Relaxed surfaces of OsPt19Ni16Co4 (I4)

Miller indices refer to the conventional cell with roughly a = 12.1 Å, c = 7.1 Å. A slab's termination, or an adsorbate's site, needn't be the most stable one. Unless it was free, the lattice is the bulk crystal's, which may come from another functional.

A (121) slab (8 Co, 32 Ni, 2 Os and 38 Pt atoms, net moment 64.7 μB), relaxed in r2SCAN with the first 40 atoms held:
80
Lattice="9.2754 0 0 4.1953 13.1226 0 0 0 20.9172" pbc="T T F"
Ni 5.028 0.564 5.948
Ni 9.272 8.556 5.931
Ni 7.037 9.784 5.94
Ni 11.455 12.469 5.938
Pt 0.384 0.656 5.977
Ni 2.642 1.886 5.986
Pt 7.277 1.964 5.982
Co 9.518 3.247 6.008
Pt 4.908 3.27 5.974
Pt 2.554 4.585 5.982
Ni 7.145 4.553 5.987
Ni 4.816 5.836 5.982
Pt 9.46 5.927 5.967
Co 2.439 7.186 5.998
Pt 7.097 7.205 5.971
Pt 4.721 8.528 5.979
Pt 11.613 9.877 5.969
Ni 4.629 11.108 5.977
Pt 6.958 12.444 5.977
Os 9.279 11.122 6.061
Ni 1.825 0.536 8.127
Pt 6.465 0.507 8.1
Pt 4.113 1.83 8.126
Ni 8.722 1.854 8.148
Pt 1.751 3.153 8.13
Co 4.022 4.463 8.134
Pt 8.657 4.464 8.14
Pt 6.311 5.778 8.123
Ni 10.939 5.779 8.122
Pt 3.939 7.093 8.121
Ni 8.575 7.105 8.109
Co 6.226 8.398 8.124
Pt 10.844 8.411 8.123
Ni 3.849 9.718 8.121
Pt 8.5 9.729 8.109
Pt 6.129 11.037 8.115
Ni 10.76 11.036 8.092
Ni 8.419 12.322 8.109
Pt 13.034 12.344 8.107
Ni 6.407 3.135 8.153
Pt 0.957 1.767 10.243
Os 7.879 3.05 10.239
Pt 10.066 7.01 10.239
Pt 5.354 9.653 10.249
Pt 9.916 12.261 10.249
Pt 3.338 0.446 10.265
Ni 7.984 0.473 10.266
Ni 5.646 1.769 10.261
Ni 3.264 3.065 10.275
Pt 5.552 4.375 10.255
Ni 10.128 4.388 10.308
Pt 3.169 5.715 10.258
Ni 7.798 5.667 10.317
Ni 5.446 7.012 10.293
Co 3.076 8.33 10.295
Pt 7.708 8.319 10.265
Ni 9.988 9.628 10.3
Ni 7.63 10.951 10.301
Pt 12.279 10.952 10.253
Co 5.264 12.276 10.287
Pt 0.198 0.358 12.432
Co 4.871 0.382 12.366
Ni 2.461 1.716 12.404
Pt 7.119 1.684 12.394
Pt 4.727 2.959 12.406
Ni 9.383 3.039 12.36
Pt 2.388 4.285 12.399
Ni 7.081 4.3 12.375
Ni 4.663 5.633 12.397
Pt 9.305 5.619 12.424
Ni 2.312 6.95 12.398
Pt 6.927 6.886 12.43
Pt 4.579 8.221 12.426
Ni 9.258 8.234 12.411
Pt 11.488 9.54 12.425
Co 6.863 9.577 12.385
Pt 9.124 10.829 12.414
Ni 4.48 10.904 12.416
Pt 6.736 12.168 12.436
Ni 11.42 12.195 12.393

A (121) slab with N added as an adsorbate (8 Co, 1 N, 32 Ni, 2 Os and 38 Pt atoms, net moment 62.1 μB), relaxed in r2SCAN with the first 40 atoms held:
81
Lattice="9.2754 0 0 4.1953 13.1226 0 0 0 20.9172" pbc="T T F"
Pt 0.171 0.309 5.987
Co 4.851 0.341 6.026
Pt 7.099 1.644 6.008
Ni 2.441 1.672 5.989
Pt 4.703 2.913 6
Ni 9.359 2.993 6.033
Pt 2.36 4.24 6.014
Ni 7.052 4.256 6.021
Ni 4.638 5.59 5.996
Pt 9.273 5.565 5.995
Pt 6.9 6.841 5.987
Ni 2.289 6.905 5.992
Pt 4.549 8.171 5.986
Ni 9.228 8.191 5.977
Co 6.838 9.538 6.009
Pt 11.459 9.494 5.985
Pt 9.096 10.784 6
Ni 4.456 10.858 5.983
Pt 6.709 12.122 5.981
Ni 11.392 12.158 6.005
Pt 3.334 0.422 8.124
Ni 5.642 1.743 8.148
Pt 0.951 1.754 8.134
Ni 3.256 3.046 8.14
Os 7.872 3.04 8.143
Pt 5.532 4.354 8.127
Ni 10.122 4.363 8.138
Ni 7.78 5.648 8.121
Pt 3.15 5.686 8.137
Ni 5.427 6.986 8.135
Pt 10.049 6.985 8.136
Co 3.051 8.308 8.135
Pt 7.694 8.304 8.125
Pt 5.337 9.611 8.134
Ni 9.977 9.6 8.121
Ni 7.612 10.924 8.136
Pt 12.261 10.927 8.136
Co 5.255 12.243 8.145
Pt 9.895 12.227 8.142
Ni 7.957 0.462 8.153
Pt 8.639 4.438 10.236
Pt 6.29 5.755 10.248
Pt 8.493 9.726 10.23
Ni 1.81 0.522 10.281
Pt 6.431 0.453 10.32
Pt 4.108 1.815 10.254
Ni 8.693 1.833 10.271
Pt 1.742 3.139 10.254
Ni 6.383 3.112 10.27
Co 4.014 4.439 10.302
Ni 10.93 5.752 10.305
Pt 3.931 7.065 10.271
Ni 8.557 7.09 10.31
Co 6.234 8.383 10.325
Pt 10.814 8.375 10.286
Ni 3.845 9.688 10.296
Pt 6.119 10.993 10.286
Ni 10.762 10.985 10.308
Ni 8.36 12.305 10.293
Pt 13.015 12.322 10.28
Pt 0.351 0.634 12.423
Ni 2.61 1.897 12.409
Pt 7.253 1.943 12.428
Pt 4.881 3.24 12.437
Co 9.496 3.213 12.38
Ni 7.131 4.515 12.401
Pt 2.533 4.558 12.433
Ni 4.793 5.816 12.42
Pt 9.437 5.872 12.44
Pt 7.057 7.121 12.427
Co 2.412 7.156 12.407
Pt 4.712 8.489 12.429
Pt 11.662 9.857 12.413
Ni 4.624 11.097 12.429
Os 9.295 11.175 12.359
Pt 6.916 12.486 12.397
Ni 5.01 0.566 12.477
Ni 9.315 8.458 12.5
Ni 6.956 9.767 12.525
Ni 11.467 12.444 12.491
N 8.574 9.874 13.365

A (121) slab with N added as an adsorbate (8 Co, 1 N, 32 Ni, 2 Os and 38 Pt atoms, net moment 62.3 μB), relaxed in r2SCAN with the first 40 atoms held:
81
Lattice="9.2754 0 0 4.1953 13.1226 0 0 0 20.9172" pbc="T T F"
Pt 0.171 0.309 5.987
Co 4.851 0.341 6.026
Pt 7.099 1.644 6.008
Ni 2.441 1.672 5.989
Pt 4.703 2.913 6
Ni 9.359 2.993 6.033
Pt 2.36 4.24 6.014
Ni 7.052 4.256 6.021
Ni 4.638 5.59 5.996
Pt 9.273 5.565 5.995
Pt 6.9 6.841 5.987
Ni 2.289 6.905 5.992
Pt 4.549 8.171 5.986
Ni 9.228 8.191 5.977
Co 6.838 9.538 6.009
Pt 11.459 9.494 5.985
Pt 9.096 10.784 6
Ni 4.456 10.858 5.983
Pt 6.709 12.122 5.981
Ni 11.392 12.158 6.005
Pt 3.334 0.422 8.124
Ni 5.642 1.743 8.148
Pt 0.951 1.754 8.134
Ni 3.256 3.046 8.14
Os 7.872 3.04 8.143
Pt 5.532 4.354 8.127
Ni 10.122 4.363 8.138
Ni 7.78 5.648 8.121
Pt 3.15 5.686 8.137
Ni 5.427 6.986 8.135
Pt 10.049 6.985 8.136
Co 3.051 8.308 8.135
Pt 7.694 8.304 8.125
Pt 5.337 9.611 8.134
Ni 9.977 9.6 8.121
Ni 7.612 10.924 8.136
Pt 12.261 10.927 8.136
Co 5.255 12.243 8.145
Pt 9.895 12.227 8.142
Ni 7.957 0.462 8.153
Pt 8.642 4.448 10.237
Ni 1.819 0.526 10.289
Pt 6.459 0.507 10.277
Pt 4.113 1.807 10.273
Ni 8.713 1.839 10.269
Pt 1.749 3.146 10.253
Ni 6.38 3.132 10.267
Co 4.028 4.446 10.301
Pt 6.297 5.766 10.256
Ni 10.937 5.756 10.307
Pt 3.935 7.068 10.27
Ni 8.562 7.09 10.302
Co 6.217 8.391 10.312
Pt 10.825 8.381 10.267
Ni 3.847 9.694 10.303
Pt 8.487 9.712 10.253
Pt 6.113 11.009 10.263
Ni 10.739 11.019 10.322
Ni 8.4 12.304 10.311
Pt 12.995 12.32 10.299
Pt 0.359 0.654 12.424
Ni 2.624 1.891 12.408
Pt 7.292 2.017 12.406
Co 9.524 3.245 12.384
Pt 4.893 3.261 12.439
Pt 2.547 4.571 12.433
Ni 7.127 4.564 12.406
Ni 4.817 5.835 12.42
Pt 9.452 5.911 12.435
Co 2.432 7.169 12.401
Pt 7.094 7.188 12.434
Pt 4.728 8.502 12.435
Ni 9.265 8.557 12.447
Ni 7.046 9.786 12.443
Pt 11.634 9.807 12.407
Ni 4.629 11.09 12.426
Os 9.261 11.094 12.42
Pt 6.887 12.434 12.402
Ni 4.983 0.65 12.523
Ni 11.556 12.478 12.541
N 9.973 12.413 13.416

A (121) slab with N added as an adsorbate (8 Co, 1 N, 32 Ni, 2 Os and 38 Pt atoms, net moment 63.1 μB), relaxed in r2SCAN with the first 40 atoms held:
81
Lattice="9.2754 0 0 4.1953 13.1226 0 0 0 20.9172" pbc="T T F"
Pt 0.171 0.309 5.987
Co 4.851 0.341 6.026
Pt 7.099 1.644 6.008
Ni 2.441 1.672 5.989
Pt 4.703 2.913 6
Ni 9.359 2.993 6.033
Pt 2.36 4.24 6.014
Ni 7.052 4.256 6.021
Ni 4.638 5.59 5.996
Pt 9.273 5.565 5.995
Pt 6.9 6.841 5.987
Ni 2.289 6.905 5.992
Pt 4.549 8.171 5.986
Ni 9.228 8.191 5.977
Co 6.838 9.538 6.009
Pt 11.459 9.494 5.985
Pt 9.096 10.784 6
Ni 4.456 10.858 5.983
Pt 6.709 12.122 5.981
Ni 11.392 12.158 6.005
Pt 3.334 0.422 8.124
Ni 5.642 1.743 8.148
Pt 0.951 1.754 8.134
Ni 3.256 3.046 8.14
Os 7.872 3.04 8.143
Pt 5.532 4.354 8.127
Ni 10.122 4.363 8.138
Ni 7.78 5.648 8.121
Pt 3.15 5.686 8.137
Ni 5.427 6.986 8.135
Pt 10.049 6.985 8.136
Co 3.051 8.308 8.135
Pt 7.694 8.304 8.125
Pt 5.337 9.611 8.134
Ni 9.977 9.6 8.121
Ni 7.612 10.924 8.136
Pt 12.261 10.927 8.136
Co 5.255 12.243 8.145
Pt 9.895 12.227 8.142
Ni 7.957 0.462 8.153
Pt 1.743 3.15 10.244
Pt 8.639 4.444 10.234
Ni 1.822 0.524 10.292
Pt 6.45 0.5 10.28
Pt 4.102 1.808 10.268
Ni 8.708 1.841 10.271
Ni 6.382 3.122 10.273
Co 4.019 4.441 10.309
Pt 6.287 5.756 10.252
Ni 10.926 5.758 10.308
Pt 3.925 7.066 10.267
Ni 8.56 7.085 10.308
Co 6.207 8.386 10.315
Pt 10.821 8.383 10.275
Ni 3.839 9.692 10.308
Pt 8.473 9.732 10.27
Pt 6.118 11.024 10.281
Ni 10.769 11.031 10.323
Ni 8.393 12.307 10.295
Pt 13.028 12.334 10.255
Pt 0.355 0.624 12.415
Ni 2.586 1.911 12.403
Pt 7.273 1.944 12.422
Pt 4.881 3.222 12.444
Co 9.502 3.205 12.374
Ni 7.124 4.514 12.4
Pt 2.539 4.554 12.435
Ni 4.804 5.801 12.416
Pt 9.433 5.87 12.442
Co 2.411 7.14 12.398
Pt 7.075 7.138 12.438
Pt 4.704 8.467 12.437
Ni 6.984 9.701 12.413
Os 9.324 11.001 12.395
Ni 4.585 11.064 12.406
Ni 11.554 12.397 12.42
Ni 5.033 0.592 12.494
Ni 9.262 8.472 12.456
Pt 11.613 9.803 12.46
Pt 6.854 12.402 12.496
N 8.638 12.298 13.441

A (121) slab with O added as an adsorbate (8 Co, 32 Ni, 1 O, 2 Os and 38 Pt atoms, net moment 62.9 μB), relaxed in r2SCAN with the first 40 atoms held:
81
Lattice="9.2754 0 0 4.1953 13.1226 0 0 0 20.9172" pbc="T T F"
Pt 0.171 0.309 5.987
Co 4.851 0.341 6.026
Pt 7.099 1.644 6.008
Ni 2.441 1.672 5.989
Pt 4.703 2.913 6
Ni 9.359 2.993 6.033
Pt 2.36 4.24 6.014
Ni 7.052 4.256 6.021
Ni 4.638 5.59 5.996
Pt 9.273 5.565 5.995
Pt 6.9 6.841 5.987
Ni 2.289 6.905 5.992
Pt 4.549 8.171 5.986
Ni 9.228 8.191 5.977
Co 6.838 9.538 6.009
Pt 11.459 9.494 5.985
Pt 9.096 10.784 6
Ni 4.456 10.858 5.983
Pt 6.709 12.122 5.981
Ni 11.392 12.158 6.005
Pt 3.334 0.422 8.124
Ni 5.642 1.743 8.148
Pt 0.951 1.754 8.134
Ni 3.256 3.046 8.14
Os 7.872 3.04 8.143
Pt 5.532 4.354 8.127
Ni 10.122 4.363 8.138
Ni 7.78 5.648 8.121
Pt 3.15 5.686 8.137
Ni 5.427 6.986 8.135
Pt 10.049 6.985 8.136
Co 3.051 8.308 8.135
Pt 7.694 8.304 8.125
Pt 5.337 9.611 8.134
Ni 9.977 9.6 8.121
Ni 7.612 10.924 8.136
Pt 12.261 10.927 8.136
Co 5.255 12.243 8.145
Pt 9.895 12.227 8.142
Ni 7.957 0.462 8.153
Pt 8.643 4.45 10.238
Ni 1.817 0.525 10.287
Pt 6.455 0.5 10.289
Pt 4.112 1.806 10.271
Ni 8.71 1.838 10.269
Pt 1.746 3.144 10.254
Ni 6.381 3.13 10.267
Co 4.024 4.446 10.301
Pt 6.295 5.764 10.257
Ni 10.937 5.755 10.309
Pt 3.935 7.069 10.271
Ni 8.561 7.094 10.299
Co 6.222 8.392 10.31
Pt 10.826 8.379 10.265
Ni 3.847 9.695 10.303
Pt 8.494 9.721 10.259
Pt 6.112 11.008 10.261
Ni 10.74 11.02 10.337
Ni 8.401 12.305 10.326
Pt 12.995 12.318 10.297
Pt 0.359 0.652 12.424
Ni 2.618 1.885 12.408
Pt 7.287 2.007 12.402
Co 9.519 3.241 12.387
Pt 4.891 3.26 12.436
Pt 2.544 4.568 12.434
Ni 7.128 4.56 12.408
Ni 4.819 5.832 12.421
Pt 9.451 5.913 12.434
Co 2.434 7.158 12.402
Pt 7.092 7.185 12.43
Pt 4.732 8.507 12.436
Ni 9.264 8.566 12.436
Ni 7.053 9.787 12.432
Pt 11.629 9.789 12.412
Ni 4.618 11.084 12.425
Os 9.249 11.071 12.409
Pt 6.877 12.425 12.404
Ni 4.954 0.639 12.492
Ni 11.557 12.445 12.506
O 9.968 12.401 13.519

A (121) slab with O added as an adsorbate (8 Co, 32 Ni, 1 O, 2 Os and 38 Pt atoms, net moment 63.2 μB), relaxed in r2SCAN with the first 40 atoms held:
81
Lattice="9.2754 0 0 4.1953 13.1226 0 0 0 20.9172" pbc="T T F"
Pt 0.171 0.309 5.987
Co 4.851 0.341 6.026
Pt 7.099 1.644 6.008
Ni 2.441 1.672 5.989
Pt 4.703 2.913 6
Ni 9.359 2.993 6.033
Pt 2.36 4.24 6.014
Ni 7.052 4.256 6.021
Ni 4.638 5.59 5.996
Pt 9.273 5.565 5.995
Pt 6.9 6.841 5.987
Ni 2.289 6.905 5.992
Pt 4.549 8.171 5.986
Ni 9.228 8.191 5.977
Co 6.838 9.538 6.009
Pt 11.459 9.494 5.985
Pt 9.096 10.784 6
Ni 4.456 10.858 5.983
Pt 6.709 12.122 5.981
Ni 11.392 12.158 6.005
Pt 3.334 0.422 8.124
Ni 5.642 1.743 8.148
Pt 0.951 1.754 8.134
Ni 3.256 3.046 8.14
Os 7.872 3.04 8.143
Pt 5.532 4.354 8.127
Ni 10.122 4.363 8.138
Ni 7.78 5.648 8.121
Pt 3.15 5.686 8.137
Ni 5.427 6.986 8.135
Pt 10.049 6.985 8.136
Co 3.051 8.308 8.135
Pt 7.694 8.304 8.125
Pt 5.337 9.611 8.134
Ni 9.977 9.6 8.121
Ni 7.612 10.924 8.136
Pt 12.261 10.927 8.136
Co 5.255 12.243 8.145
Pt 9.895 12.227 8.142
Ni 7.957 0.462 8.153
Pt 8.64 4.44 10.235
Pt 6.289 5.752 10.249
Ni 1.81 0.523 10.276
Pt 6.447 0.482 10.288
Pt 4.105 1.814 10.254
Ni 8.7 1.835 10.275
Pt 1.74 3.14 10.255
Ni 6.382 3.119 10.273
Co 4.012 4.439 10.305
Ni 10.931 5.751 10.306
Pt 3.93 7.063 10.271
Ni 8.558 7.087 10.308
Co 6.231 8.381 10.324
Pt 10.817 8.375 10.281
Ni 3.843 9.688 10.288
Pt 8.49 9.723 10.255
Pt 6.118 10.994 10.282
Ni 10.75 11.004 10.323
Ni 8.382 12.305 10.311
Pt 13.017 12.321 10.279
Ni 5.011 0.54 12.444
Pt 0.346 0.621 12.427
Ni 2.602 1.893 12.408
Pt 7.251 1.937 12.424
Pt 4.876 3.227 12.439
Co 9.492 3.209 12.383
Ni 7.126 4.507 12.403
Pt 2.532 4.552 12.437
Ni 4.788 5.808 12.421
Pt 9.431 5.859 12.442
Pt 7.059 7.126 12.422
Co 2.408 7.151 12.405
Pt 4.701 8.482 12.43
Pt 11.659 9.857 12.405
Ni 4.621 11.094 12.427
Os 9.295 11.172 12.371
Pt 6.914 12.48 12.393
Ni 9.327 8.439 12.482
Ni 6.925 9.769 12.524
Ni 11.443 12.433 12.456
O 8.57 9.865 13.493
